Relaxed point defects in MgCdZn2S4 (I-42m)

Each is one defect in a periodic cell, named by the atoms that it adds and removes. Nearby atoms may have rearranged, and its site needn't be the most stable one. Unless it was free, the lattice is the bulk crystal's, which may come from another functional.

One S vacancy (Cd6Mg6S23Zn12, charge +2), loosely relaxed in r2SCAN:
47
Lattice="2.775 -8.3249 -5.6295 2.775 8.3249 -5.6295 8.3249 -2.775 5.6295" pbc="T T T"
Zn 5.566 -2.779 -8.509
Zn 8.685 -0.367 -8.099
Zn 5.189 3.158 -8.103
S 4.091 -4.091 -7.197
S 6.971 -1.462 -7.12
S 4.122 1.423 -7.141
Cd 5.844 -5.257 -5.961
Mg 2.795 -2.731 -5.659
Mg 8.337 -2.792 -5.558
Cd 5.592 0.039 -5.592
Cd 11.085 -0.013 -5.594
Mg 8.314 2.758 -5.625
Cd 5.537 5.514 -5.592
S 6.951 -4.153 -4.073
S 12.567 -4.056 -4.096
S 4.13 -1.419 -4.147
S 9.658 -1.408 -4.09
S 7.019 1.437 -4.087
S 4.122 4.081 -4.103
Zn 2.782 -0.002 -2.869
Zn 8.365 -5.58 -2.83
Zn 11.055 -2.758 -2.817
Zn 5.526 -2.724 -2.832
Zn 8.329 0.011 -2.765
Zn 5.595 2.764 -2.819
Zn 8.323 5.502 -2.846
S 9.713 -9.707 -1.564
S 1.405 -1.398 -1.564
S 6.892 -6.896 -1.526
S 4.217 -4.204 -1.529
S 9.749 -4.21 -1.54
S 6.888 -1.354 -1.526
S 4.223 1.3 -1.544
S 9.779 1.362 -1.498
S 6.893 4.216 -1.492
Mg 10.821 5.26 -0.35
Cd 8.317 -2.785 -0.024
Mg 5.584 0.002 -0.011
Mg 11.068 -0.024 0.026
Cd 8.329 2.773 0.024
S 9.739 -6.849 1.465
S 6.887 -4.211 1.495
S 4.235 -1.377 1.478
S 9.738 -1.371 1.519
S 6.9 1.34 1.503
Zn 8.285 -5.549 2.776
Zn 8.335 -0.006 2.764

One S vacancy (Cd6Mg6S23Zn12, charge -2), relaxed in r2SCAN:
47
Lattice="2.775 -8.3249 -5.6295 2.775 8.3249 -5.6295 8.3249 -2.775 5.6295" pbc="T T T"
Zn 5.547 -2.756 -8.459
Zn 7.842 0.531 -8.17
Zn 6.131 2.246 -8.226
S 4.152 -4.091 -7.18
S 6.981 -1.49 -7.126
S 4.087 1.406 -7.149
Mg 2.982 -8.083 -5.694
Cd 5.516 -0.053 -5.656
Mg 8.235 -2.904 -5.628
Cd 4.949 -6.105 -5.433
S 6.821 -4.292 -4.206
S 12.664 -3.976 -4.195
S 9.633 -1.494 -4.165
S 6.983 1.42 -4.161
S 4.129 4.142 -4.165
S 4.102 -1.457 -4.12
Zn 8.301 -5.528 -2.876
Zn 5.575 -2.834 -2.857
Zn 8.325 -0.021 -2.857
Zn 11.119 -2.782 -2.838
Zn 2.818 0.021 -2.794
Zn 5.533 2.76 -2.835
S 9.743 -9.733 -1.586
S 1.34 -1.344 -1.561
S 9.76 1.343 -1.562
S 6.902 4.218 -1.565
S 7.014 -6.864 -1.452
S 9.766 -4.215 -1.549
S 6.89 -1.346 -1.543
S 4.194 1.404 -1.518
S 4.237 -4.13 -1.45
Mg 11.091 -5.619 -0.01
Mg 5.595 -5.525 -0.016
Cd 8.339 -2.774 -0.016
Cd 2.812 -2.662 0.029
Mg 5.511 0.029 -0.021
Mg 11.108 0.008 -0.031
Cd 8.417 2.872 -0.043
Cd 8.409 -8.333 0.056
S 6.94 1.403 1.433
S 6.919 -4.194 1.53
S 9.768 -1.331 1.499
S 9.895 -7.009 1.579
S 4.121 -1.177 1.564
Zn 5.484 -2.677 2.736
Zn 8.423 -5.618 2.75
Zn 8.341 0.067 2.811

One S vacancy (Cd6Mg6S23Zn12, charge +1, atomic moments summing to 0.4 μB), relaxed in r2SCAN:
47
Lattice="2.775 -8.3249 -5.6295 2.775 8.3249 -5.6295 8.3249 -2.775 5.6295" pbc="T T T"
Zn 5.552 -2.8 -8.481
Zn 8.658 -0.311 -8.175
Zn 5.255 3.115 -8.195
S 4.147 -4.135 -7.155
S 6.976 -1.434 -7.151
S 4.13 1.431 -7.172
Mg 8.254 -2.862 -5.604
Cd 5.576 0.031 -5.604
Cd 11.089 -0.04 -5.614
Mg 8.306 2.75 -5.625
Cd 5.541 5.549 -5.613
Cd 5.288 -5.799 -5.535
S 6.856 -4.245 -4.16
S 4.121 -1.43 -4.151
S 12.656 -4.005 -4.137
S 9.624 -1.456 -4.139
S 6.98 1.449 -4.083
S 4.131 4.103 -4.123
Zn 8.341 -5.546 -2.889
Zn 5.562 -2.769 -2.871
Zn 11.09 -2.772 -2.871
Zn 2.802 0.008 -2.841
Zn 8.319 -0.005 -2.81
Zn 5.541 2.78 -2.77
Zn 11.051 2.816 -2.816
S 9.756 -4.201 -1.574
S 9.771 -9.721 -1.539
S 6.908 -6.888 -1.534
S 4.218 -4.201 -1.531
S 1.376 -1.351 -1.538
S 6.887 -1.364 -1.545
S 9.766 1.344 -1.524
S 4.168 1.355 -1.498
S 6.908 4.223 -1.508
Mg 11.125 -5.528 -0.067
Mg 0.101 0.093 -0.085
Cd 8.34 -2.774 -0.037
Mg 5.585 0.035 -0.046
Mg 11.083 -0.012 0.008
Cd 8.401 2.84 0.011
S 9.715 -6.829 1.461
S 6.896 -4.207 1.473
S 4.281 -1.377 1.478
S 9.751 -1.362 1.503
S 6.933 1.368 1.469
Zn 5.604 -2.818 2.819
Zn 8.35 0.029 2.778

One interstitial S atom (Cd6Mg6S25Zn12, charge -2), loosely relaxed in r2SCAN:
49
Lattice="2.775 -8.3249 -5.6295 2.775 8.3249 -5.6295 8.3249 -2.775 5.6295" pbc="T T T"
Zn 5.568 -2.765 -8.488
Zn 5.511 2.76 -8.462
S 4.152 -4.129 -7.217
S 6.981 -1.401 -7.176
S 4.048 1.476 -7.157
Cd 5.554 -5.647 -5.735
Cd 5.511 0.051 -5.653
Mg 8.306 -2.777 -5.648
Mg 8.264 2.848 -5.543
Cd 5.596 5.499 -5.529
S 6.869 -4.108 -4.219
S 12.518 -4.123 -4.152
S 4.137 -1.525 -4.241
S 9.664 -1.411 -4.176
S 4.097 -7.006 -4.146
S 6.936 1.448 -4.098
S 4.089 4.067 -4.12
S 1.898 1.183 -3.77
S 9.338 -6.627 -3.736
Zn 5.466 -2.841 -2.924
Zn 11.082 -2.753 -2.862
Zn 5.581 -8.307 -2.844
Zn 8.318 0.01 -2.754
Zn 5.514 2.755 -2.768
Zn 8.048 -5.272 -2.597
Zn 3.123 -0.216 -2.602
S 9.897 1.523 -1.79
S 6.781 -1.488 -1.708
S 9.818 -9.732 -1.557
S 4.16 -4.237 -1.529
S 9.707 -4.032 -1.455
S 1.449 -1.426 -1.463
S 6.907 4.207 -1.516
S 6.75 -6.86 -1.402
S 4.44 1.259 -1.336
Mg 11.086 -5.534 -0.16
Cd 8.334 -8.313 -0.072
Mg 10.853 -0.006 0.023
Cd 8.212 2.667 0.082
Cd 8.486 -2.524 0.155
Mg 5.927 0.023 0.166
S 8.392 0.076 0.331
S 9.834 -6.894 1.389
S 6.94 -4.084 1.44
S 4.286 -1.319 1.528
Zn 8.454 -5.45 2.645
Zn 8.365 0.039 2.648
Zn 5.59 -2.775 2.843
Mg 8.346 -2.822 5.562

One interstitial S atom (Cd6Mg6S25Zn12, charge -1, atomic moments summing to 0.7 μB), loosely relaxed in r2SCAN:
49
Lattice="2.775 -8.3249 -5.6295 2.775 8.3249 -5.6295 8.3249 -2.775 5.6295" pbc="T T T"
Zn 5.559 -2.765 -8.471
S 6.974 -1.387 -7.179
S 4.078 1.502 -7.209
S 4.167 -4.119 -7.118
Cd 5.627 -5.642 -5.664
Mg 8.311 -2.774 -5.683
Cd 5.475 0.054 -5.677
Mg 8.297 2.823 -5.58
Cd 5.58 5.514 -5.518
S 6.873 -4.034 -4.192
S 4.197 -1.535 -4.181
S 9.667 -1.431 -4.182
S 4.126 -6.973 -4.126
S 9.272 -6.487 -4.117
S 12.528 -4.127 -4.137
S 6.946 1.434 -4.141
S 4.06 4.077 -4.123
Zn 11.097 -2.754 -2.856
Zn 8.315 -0.007 -2.855
Zn 5.581 -8.298 -2.832
Zn 2.773 -5.529 -2.833
Zn 5.51 -2.811 -2.84
Zn 5.508 2.742 -2.824
Zn 8.094 -5.276 -2.673
Zn 3.049 -0.251 -2.611
S 6.877 -1.423 -1.653
S 9.785 1.447 -1.705
S 6.879 4.234 -1.592
S 9.769 -9.751 -1.484
S 6.836 -6.844 -1.462
S 4.18 -4.205 -1.497
S 9.743 -4.127 -1.523
S 1.395 -1.404 -1.448
S 4.356 1.251 -1.435
Mg 11.088 -5.505 -0.064
Cd 8.322 -8.276 -0.005
Mg 0.029 -0.021 0.005
Mg 10.915 0.008 -0.017
Cd 8.292 2.755 -0.028
Cd 8.402 -2.655 0.054
Mg 5.863 0.009 0.088
S 8.413 -0.016 0.8
S 9.797 -6.857 1.463
S 6.921 -4.124 1.48
S 10.344 -1.813 1.461
S 4.278 -1.283 1.503
Zn 8.382 -5.48 2.737
Zn 5.554 -2.749 2.797
Zn 8.325 0.045 2.985

One interstitial Mg atom (Cd6Mg7S24Zn12, charge +2), loosely relaxed in r2SCAN:
49
Lattice="2.775 -8.3249 -5.6295 2.775 8.3249 -5.6295 8.3249 -2.775 5.6295" pbc="T T T"
Zn 5.75 -2.775 -8.448
S 4.13 -4.12 -7.129
S 6.998 -1.397 -7.131
S 4.155 1.444 -7.114
Mg 8.323 -2.765 -5.639
Cd 5.565 0.006 -5.598
Mg 2.787 2.78 -5.63
Mg 8.3 2.771 -5.621
Cd 5.599 -5.642 -5.538
Mg 2.785 -2.77 -5.458
S 4.08 -7.012 -4.107
S 6.959 -4.082 -4.123
S 12.5 -4.149 -4.124
S 4.152 -1.408 -4.073
S 9.652 -1.421 -4.138
S 6.983 1.434 -4.091
S 4.143 4.114 -4.148
Mg 11.095 -5.551 -2.884
Zn 5.555 -8.331 -2.833
Zn 2.793 -5.546 -2.797
Zn 8.134 -5.538 -2.795
Zn 5.541 -2.77 -2.775
Zn 11.097 -2.576 -2.796
Zn 2.779 -0.02 -2.793
Zn 8.322 0.002 -2.836
Zn 5.543 2.77 -2.842
S 9.798 1.298 -1.559
S 6.843 4.26 -1.581
S 9.716 -9.79 -1.505
S 6.863 -6.912 -1.501
S 4.214 -4.208 -1.518
S 9.754 -4.195 -1.494
S 1.34 -1.351 -1.523
S 6.918 -1.34 -1.524
S 4.194 1.368 -1.533
Cd 8.319 2.783 -0.298
Mg 5.526 -0.014 -0.069
Cd 8.324 -8.312 -0.001
Cd 2.801 -2.761 -0.017
Cd 8.237 -2.713 0.089
S 9.748 -6.929 1.54
S 6.887 -4.236 1.525
S 9.791 -1.359 1.513
S 4.22 -1.31 1.493
S 6.915 1.367 1.496
Zn 8.345 -5.555 2.807
Zn 5.537 -2.769 2.757
Zn 8.33 -0.188 2.836
Mg 8.341 -2.776 5.591

One interstitial Mg atom (Cd6Mg7S24Zn12, charge +1, atomic moments summing to 0.6 μB), loosely relaxed in r2SCAN:
49
Lattice="2.775 -8.3249 -5.6295 2.775 8.3249 -5.6295 8.3249 -2.775 5.6295" pbc="T T T"
Zn 5.754 -2.766 -8.431
S 4.119 -4.109 -7.131
S 7.024 -1.4 -7.111
S 4.157 1.47 -7.102
Mg 8.343 -2.784 -5.632
Cd 5.562 0.002 -5.608
Mg 8.293 2.771 -5.614
Cd 5.592 -5.622 -5.541
Mg 2.794 -2.765 -5.469
S 4.129 4.114 -4.15
S 4.084 -7.015 -4.104
S 6.959 -4.073 -4.116
S 12.537 -4.121 -4.095
S 4.151 -1.406 -4.07
S 9.655 -1.423 -4.134
S 6.976 1.432 -4.095
Mg 11.091 -5.553 -2.925
Zn 5.525 2.764 -2.852
Zn 5.558 -8.333 -2.829
Zn 2.803 -5.544 -2.795
Zn 8.134 -5.543 -2.795
Zn 5.545 -2.763 -2.777
Zn 11.115 -2.572 -2.795
Zn 2.777 -0.02 -2.792
Zn 8.319 -0.001 -2.843
S 9.802 1.293 -1.584
S 6.826 4.26 -1.613
S 9.71 -9.811 -1.499
S 6.848 -6.912 -1.489
S 4.22 -4.204 -1.514
S 9.772 -4.2 -1.491
S 1.338 -1.356 -1.524
S 6.919 -1.338 -1.521
S 4.188 1.364 -1.528
Cd 8.314 2.788 -0.282
Mg 5.528 -0.009 -0.07
Cd 8.326 -8.314 -0.002
Cd 2.795 -2.765 -0.012
Mg 0.021 -0.006 -0.034
Mg 11.092 0.016 0
Cd 8.252 -2.725 0.08
S 9.762 -6.926 1.535
S 6.884 -4.235 1.521
S 9.797 -1.365 1.514
S 4.218 -1.305 1.483
S 6.882 1.334 1.519
Zn 5.526 -2.77 2.749
Zn 8.345 -5.557 2.799
Zn 8.323 -0.194 2.836

One interstitial Cd atom (Cd7Mg6S24Zn12, charge +2), loosely relaxed in r2SCAN:
49
Lattice="2.775 -8.3249 -5.6295 2.775 8.3249 -5.6295 8.3249 -2.775 5.6295" pbc="T T T"
Zn 5.769 -2.765 -8.435
S 4.182 -4.168 -7.07
S 7.01 -1.392 -7.112
S 4.169 1.459 -7.104
Mg 8.329 -2.762 -5.625
Cd 5.568 0.01 -5.593
Mg 2.79 2.783 -5.626
Mg 8.298 2.774 -5.621
Cd 5.651 -5.679 -5.499
Mg 2.787 -2.771 -5.474
S 12.585 -4.061 -4.155
S 4.094 -7.013 -4.097
S 6.972 -4.082 -4.114
S 4.149 -1.408 -4.081
S 9.655 -1.413 -4.129
S 6.987 1.437 -4.091
S 4.143 4.114 -4.141
Cd 11.092 -5.551 -2.936
Zn 5.56 -8.338 -2.826
Zn 2.799 -5.541 -2.802
Zn 8.125 -5.545 -2.785
Zn 5.535 -2.774 -2.79
Zn 11.099 -2.55 -2.778
Zn 2.769 -0.024 -2.811
Zn 8.321 0.009 -2.832
Zn 5.547 2.768 -2.841
S 9.802 1.297 -1.555
S 4.181 1.365 -1.557
S 6.834 4.254 -1.565
S 9.702 -9.782 -1.516
S 6.86 -6.919 -1.489
S 4.218 -4.207 -1.521
S 1.351 -1.364 -1.543
S 6.916 -1.354 -1.546
S 9.705 -4.143 -1.432
Cd 8.325 2.785 -0.297
Mg 5.474 -0.066 -0.129
Mg 0.067 0.045 -0.095
Cd 8.328 -8.311 0.008
Cd 2.792 -2.773 -0.021
Cd 8.184 -2.679 0.13
S 6.832 1.282 1.448
S 9.752 -6.927 1.539
S 6.87 -4.236 1.538
S 9.788 -1.352 1.508
S 4.204 -1.326 1.49
Zn 8.341 -5.559 2.799
Zn 5.515 -2.775 2.766
Zn 8.33 -0.192 2.838

One interstitial Cd atom (Cd7Mg6S24Zn12, charge +1, atomic moments summing to 0.6 μB), relaxed in r2SCAN:
49
Lattice="2.775 -8.3249 -5.6295 2.775 8.3249 -5.6295 8.3249 -2.775 5.6295" pbc="T T T"
Zn 8.325 0.001 -8.412
Zn 5.8 -2.728 -8.251
S 4.115 -4.139 -7.174
S 7.14 -1.405 -6.954
S 4.162 1.599 -6.975
Cd 5.587 -5.581 -5.593
Mg 2.798 -2.785 -5.605
Cd 5.557 0.01 -5.621
Cd 11.104 -0.013 -5.607
Mg 8.262 2.806 -5.586
Cd 5.52 5.537 -5.647
Mg 8.441 -2.859 -5.544
S 4.155 -6.948 -4.085
S 6.985 -4.133 -4.094
S 9.732 -1.475 -4.073
S 4.125 -1.43 -4.125
S 6.956 1.441 -4.089
S 4.06 4.178 -4.106
S 12.9 -3.78 -3.689
Cd 11.151 -5.527 -3.518
Zn 8.302 -0.043 -2.91
Zn 5.457 2.754 -2.899
Zn 2.806 -5.529 -2.784
Zn 5.539 -2.774 -2.828
Zn 2.765 -0.027 -2.838
Zn 8.127 -5.609 -2.727
Zn 11.174 -2.545 -2.635
S 9.836 1.254 -1.709
S 6.763 4.283 -1.711
S 6.898 -1.342 -1.561
S 4.165 1.354 -1.556
S 4.219 -4.173 -1.512
S 9.769 -4.225 -1.537
S 1.334 -1.357 -1.546
S 9.686 -9.901 -1.424
S 6.81 -6.921 -1.394
Cd 8.324 2.796 -0.566
Mg 5.475 -0.049 -0.094
Cd 8.28 -2.753 -0.014
Mg 0.082 -0.009 0.021
Mg 11.002 0.096 0.065
S 9.803 -6.922 1.491
S 6.898 -4.198 1.499
S 9.722 -1.363 1.52
S 4.14 -1.325 1.472
S 6.61 1.049 1.748
Zn 8.383 -5.547 2.727
Zn 5.514 -2.739 2.712
Zn 8.253 -0.229 2.911

One interstitial Zn atom (Cd6Mg6S24Zn13, charge +2), relaxed in r2SCAN:
49
Lattice="2.775 -8.3249 -5.6295 2.775 8.3249 -5.6295 8.3249 -2.775 5.6295" pbc="T T T"
Zn 5.568 -2.797 -8.49
Zn 8.149 -0.028 -8.482
S 4.156 -4.116 -7.162
S 6.959 -1.458 -7.161
S 4.149 1.417 -7.175
Cd 5.494 5.453 -5.768
Cd 5.586 -5.569 -5.672
Mg 8.328 -2.78 -5.669
Mg 2.817 2.756 -5.659
Mg 2.816 -2.784 -5.641
Cd 5.541 -0.012 -5.633
Mg 8.338 2.746 -5.616
Mg 2.789 8.294 -5.603
Cd 11.135 -0.005 -5.379
S 4.112 -6.955 -4.158
S 6.978 -4.113 -4.162
S 12.524 -4.138 -4.124
S 4.141 -1.455 -4.124
S 9.649 -1.489 -4.106
S 7.007 1.4 -4.14
S 4.15 4.118 -4.146
Zn 2.796 -0.034 -2.862
Zn 5.556 2.731 -2.882
Zn 8.314 5.344 -2.864
Zn 8.348 -8.345 -2.781
Zn 2.816 -5.56 -2.783
Zn 8.355 -5.37 -2.848
Zn 5.573 -2.775 -2.846
Zn 11.121 -2.781 -2.812
Zn 8.326 -0.019 -2.836
Zn 11.12 2.755 -2.799
S 9.73 -9.74 -1.556
S 6.956 -6.955 -1.563
S 6.932 -1.385 -1.554
S 4.198 1.338 -1.584
S 4.287 -4.232 -1.526
S 9.799 -4.211 -1.511
S 1.339 -1.317 -1.532
S 9.778 1.301 -1.544
S 6.87 4.155 -1.535
Mg 5.563 -0.014 -0.172
Cd 8.43 2.817 -0.106
Cd 8.346 -2.782 -0.025
S 6.945 -4.254 1.479
S 4.228 -1.352 1.495
S 9.799 -1.375 1.469
S 6.895 1.32 1.492
S 9.833 -6.864 1.562
Zn 8.523 -0.007 2.776

S in place of one Mg atom (Cd6Mg5S25Zn12, charge +2), loosely relaxed in r2SCAN:
48
Lattice="2.775 -8.3249 -5.6295 2.775 8.3249 -5.6295 8.3249 -2.775 5.6295" pbc="T T T"
S 5.515 -0.038 -10.964
Zn 8.411 -0.174 -8.371
Zn 5.361 2.879 -8.377
Zn 5.743 -2.927 -8.314
S 4.103 -4.093 -7.184
S 6.975 -1.438 -7.087
S 4.106 1.423 -7.109
Cd 5.515 -5.578 -5.721
Mg 8.301 -2.831 -5.583
Cd 5.535 0.002 -5.56
Mg 8.306 2.753 -5.643
S 3.962 -7.142 -4.119
S 6.89 -4.184 -4.144
S 12.673 -3.981 -4.093
S 4.089 -1.448 -4.107
S 9.625 -1.405 -4.142
S 6.981 1.438 -4.096
S 4.159 4.095 -4.127
Zn 8.297 -5.563 -2.883
Zn 5.526 -2.787 -2.829
Zn 2.777 0.019 -2.836
Zn 8.296 0.007 -2.803
Zn 5.566 2.755 -2.793
Zn 11.054 2.773 -2.845
Zn 10.929 -2.591 -2.692
S 9.679 -9.666 -1.595
S 6.838 -6.888 -1.597
S 4.192 -4.273 -1.578
S 9.745 -4.222 -1.584
S 1.404 -1.415 -1.562
S 6.885 -1.372 -1.541
S 4.205 1.323 -1.517
S 9.776 1.333 -1.52
S 6.889 4.232 -1.515
Cd 8.329 2.772 -0.096
Cd 8.255 -8.293 -0.037
Mg 11.089 -5.522 -0.026
Cd 2.825 -2.821 -0.022
Cd 8.319 -2.789 -0.023
Mg 5.589 0.003 -0.016
Mg 11.075 0.003 0.035
S 9.712 -6.876 1.459
S 6.882 -4.214 1.483
S 4.226 -1.358 1.475
S 9.742 -1.364 1.508
S 6.938 1.39 1.477
Zn 5.552 -2.805 2.78
Zn 8.342 0.009 2.762

S in place of one Mg atom (Cd6Mg5S25Zn12, charge +4), loosely relaxed in r2SCAN:
48
Lattice="2.775 -8.3249 -5.6295 2.775 8.3249 -5.6295 8.3249 -2.775 5.6295" pbc="T T T"
Zn 5.795 -2.9 -8.346
Zn 8.503 -0.243 -8.285
Zn 5.292 2.934 -8.311
S 4.141 -3.994 -7.171
S 6.96 -1.412 -7.1
S 4.119 1.376 -7.145
Cd 5.53 -5.52 -5.727
Mg 8.28 2.723 -5.704
Mg 8.233 -2.838 -5.573
Cd 11.045 0.027 -5.557
Mg 2.781 2.736 -5.635
S 2.784 8.305 -5.631
Cd 5.52 -0.018 -5.534
Cd 5.629 5.505 -5.523
S 3.927 -7.176 -4.36
S 12.735 -3.93 -4.386
S 9.585 -1.415 -4.162
S 6.859 -4.188 -4.093
S 6.977 1.441 -4.115
S 4.14 4.065 -4.134
S 4.038 -1.422 -4.046
Zn 10.816 2.58 -2.979
Zn 8.304 -5.541 -2.864
Zn 2.928 0.208 -2.897
Zn 8.199 5.284 -2.912
Zn 5.502 -2.771 -2.806
Zn 8.241 -0.019 -2.826
Zn 5.565 2.73 -2.807
Zn 10.86 -2.536 -2.679
S 6.915 -6.935 -1.571
S 4.134 -4.221 -1.554
S 9.754 -4.205 -1.6
S 6.866 -1.377 -1.542
S 9.725 1.265 -1.503
S 4.243 1.353 -1.453
S 6.833 4.193 -1.477
S 1.17 -1.16 -1.251
S 9.972 -9.953 -1.249
Cd 8.314 -2.786 -0.076
Cd 8.294 2.734 -0.099
Mg 11.079 -5.451 -0.021
Mg 5.634 -0.01 0.002
S 6.879 -4.225 1.441
S 9.719 -6.812 1.49
S 9.736 -1.38 1.502
S 6.943 1.365 1.533
S 4.329 -1.381 1.55
Zn 8.582 0.214 2.626

S in place of one Mg atom (Cd6Mg5S25Zn12, charge -2), loosely relaxed in r2SCAN:
48
Lattice="2.775 -8.3249 -5.6295 2.775 8.3249 -5.6295 8.3249 -2.775 5.6295" pbc="T T T"
Zn 5.736 -2.829 -8.257
S 4.178 -4.195 -7.077
S 4.144 1.497 -7.085
S 7.133 -1.418 -7.048
Cd 5.571 -0.018 -5.673
Mg 2.779 -2.836 -5.63
Mg 8.402 -2.84 -5.568
Cd 11.3 -0.272 -5.644
Cd 5.472 -5.732 -5.542
S 12.6 -3.322 -5.252
S 4.162 -1.466 -4.169
S 6.988 1.437 -4.151
S 4.126 4.209 -4.185
S 4.084 -7.106 -4.059
S 6.985 -4.177 -4.114
S 9.689 -1.467 -4.041
S 12.307 -4.405 -3.467
Zn 2.868 -5.6 -2.859
Zn 2.773 -0.031 -2.875
Zn 5.501 2.799 -2.917
Zn 5.604 -8.252 -2.817
Zn 8.361 -5.593 -2.808
Zn 5.571 -2.802 -2.827
Zn 8.332 0.014 -2.849
Zn 11.012 -2.737 -2.551
S 6.781 4.282 -1.693
S 1.337 -1.265 -1.644
S 4.197 1.377 -1.595
S 9.783 1.363 -1.607
S 7.018 -6.969 -1.458
S 4.223 -4.194 -1.506
S 6.886 -1.312 -1.542
S 9.63 -4.222 -1.355
Cd 8.421 3 -0.271
Mg 5.594 -5.588 -0.064
Cd 2.715 -2.622 -0.136
Mg 5.566 0.097 -0.052
Mg 11.097 0.099 -0.032
Cd 8.234 -2.709 0.093
S 6.966 1.509 1.344
S 4.195 -1.264 1.406
S 9.806 -1.282 1.442
S 9.785 -6.975 1.496
S 6.842 -4.24 1.495
Zn 5.529 -2.68 2.719
Zn 8.339 0.116 2.688
Zn 8.422 -5.508 2.764
S 7.038 -1.369 3.822

S in place of one Mg atom (Cd6Mg5S25Zn12, charge -4), loosely relaxed in r2SCAN:
48
Lattice="2.775 -8.3249 -5.6295 2.775 8.3249 -5.6295 8.3249 -2.775 5.6295" pbc="T T T"
Zn 5.451 -2.81 -8.553
Zn 8.66 -0.27 -8.02
S 7.264 1.407 -7.675
S 3.987 -4.12 -7.312
S 3.916 1.429 -7.204
S 6.978 -1.843 -7.057
Cd 5.717 0.108 -5.945
Cd 5.249 -5.639 -5.622
Mg 8.311 -3.023 -5.507
S 3.191 -6.71 -4.911
S 4.168 -1.347 -4.299
S 12.584 -4.058 -4.163
S 9.692 -1.485 -4.214
S 4.089 4.087 -4.209
S 6.96 1.43 -4.095
S 6.856 -4.328 -4.037
Zn 2.814 -5.594 -2.922
Zn 11.079 -2.872 -2.878
Zn 5.457 -2.706 -2.872
Zn 2.693 -0.084 -2.928
Zn 8.383 0.014 -2.919
Zn 8.312 -5.752 -2.761
Zn 5.498 2.737 -2.838
S 9.699 -4.245 -1.566
S 6.903 -1.295 -1.604
S 1.144 -1.119 -1.6
S 4.076 1.358 -1.568
S 9.734 1.404 -1.592
S 6.869 4.159 -1.584
S 4.175 -3.881 -1.414
S 7.47 -7.198 -1.207
Mg 5.54 -5.753 -0.289
Cd 2.475 -2.58 -0.158
Cd 8.247 -2.809 -0.064
Mg 5.464 0.006 -0.105
Mg 11.032 0.026 -0.087
Mg 11.068 -5.585 -0.03
Cd 8.421 2.885 -0.027
Cd 9.063 -8.747 0.119
S 6.751 -4.316 1.275
S 6.862 1.361 1.331
S 4.041 -1.291 1.401
S 9.713 -1.345 1.377
S 9.744 -6.71 1.638
Zn 5.387 -2.842 2.51
Zn 8.175 -0.088 2.706
Zn 8.272 -5.364 2.751
S 6.903 -1.696 3.659

S in place of one Mg atom (Cd6Mg5S25Zn12, charge +3, atomic moments summing to 0.7 μB), loosely relaxed in r2SCAN:
48
Lattice="2.775 -8.3249 -5.6295 2.775 8.3249 -5.6295 8.3249 -2.775 5.6295" pbc="T T T"
Zn 5.744 -2.883 -8.386
Zn 8.409 -0.196 -8.373
Zn 5.25 2.986 -8.276
S 4.107 -4.039 -7.2
S 6.972 -1.448 -7.089
S 4.128 1.377 -7.131
Cd 5.533 -5.512 -5.756
Mg 8.288 2.737 -5.664
Mg 8.285 -2.845 -5.585
Cd 11.025 0.056 -5.64
Mg 2.773 2.729 -5.59
Cd 5.54 -0.044 -5.538
Cd 5.652 5.452 -5.513
S 2.887 8.186 -5.518
S 4.074 -7.291 -4.308
S 12.834 -4.094 -4.285
S 9.625 -1.41 -4.164
S 6.861 -4.161 -4.12
S 6.987 1.421 -4.11
S 4.166 4.033 -4.103
S 4.026 -1.424 -4.047
Zn 8.272 -5.548 -2.882
Zn 10.898 2.693 -2.873
Zn 5.505 -2.76 -2.811
Zn 8.271 -0.024 -2.826
Zn 2.856 0.157 -2.838
Zn 5.616 2.741 -2.786
Zn 8.31 5.483 -2.841
Zn 10.864 -2.545 -2.662
S 9.645 -9.604 -1.679
S 6.837 -6.901 -1.604
S 4.154 -4.242 -1.564
S 9.743 -4.215 -1.597
S 6.883 -1.381 -1.534
S 9.757 1.263 -1.504
S 4.248 1.352 -1.477
S 6.899 4.223 -1.497
S 1.259 -1.279 -1.258
Cd 8.33 2.752 -0.103
Mg 11.09 -5.486 -0.028
Cd 8.317 -2.805 -0.032
Mg 5.619 0.002 -0.005
S 9.691 -6.806 1.494
S 6.867 -4.219 1.482
S 4.278 -1.355 1.506
S 9.726 -1.379 1.526
S 6.931 1.408 1.492
Zn 8.376 0.07 2.742

S in place of one Mg atom (Cd6Mg5S25Zn12, charge +1, atomic moments summing to 0.7 μB), relaxed in r2SCAN:
48
Lattice="2.775 -8.3249 -5.6295 2.775 8.3249 -5.6295 8.3249 -2.775 5.6295" pbc="T T T"
S 5.521 -0.039 -10.711
Zn 8.426 -0.162 -8.358
Zn 5.382 2.876 -8.375
Zn 5.69 -2.905 -8.303
S 4.089 -4.143 -7.163
S 7.001 -1.456 -7.067
S 4.092 1.444 -7.091
Cd 5.487 -5.627 -5.695
Mg 8.294 2.748 -5.667
Mg 8.312 -2.847 -5.57
Cd 5.551 0.01 -5.59
S 4.111 -1.456 -4.151
S 6.89 -4.209 -4.136
S 9.646 -1.424 -4.128
S 6.975 1.446 -4.099
S 4.153 4.135 -4.125
S 3.995 -7.113 -3.952
S 12.625 -4.047 -3.904
Zn 8.31 -5.579 -2.861
Zn 2.773 -0.007 -2.876
Zn 5.519 -2.788 -2.839
Zn 8.309 0.013 -2.815
Zn 5.554 2.78 -2.8
Zn 10.975 -2.648 -2.702
S 9.708 -9.708 -1.685
S 1.367 -1.384 -1.668
S 6.871 -6.908 -1.563
S 4.178 -4.237 -1.56
S 9.729 -4.223 -1.554
S 6.881 -1.36 -1.556
S 4.189 1.329 -1.54
S 9.772 1.362 -1.536
S 6.902 4.247 -1.531
Cd 8.326 -8.393 -0.087
Cd 2.735 -2.738 -0.086
Cd 8.374 2.836 -0.087
Mg 11.081 -5.549 -0.026
Cd 8.306 -2.773 -0.018
Mg 5.58 0.021 -0.033
Mg 11.08 0.044 0.026
S 9.711 -6.919 1.439
S 6.866 -4.229 1.444
S 4.199 -1.345 1.44
S 6.944 1.42 1.44
S 9.757 -1.344 1.473
Zn 8.301 -5.544 2.741
Zn 5.557 -2.779 2.731
Zn 8.312 -0.003 2.733
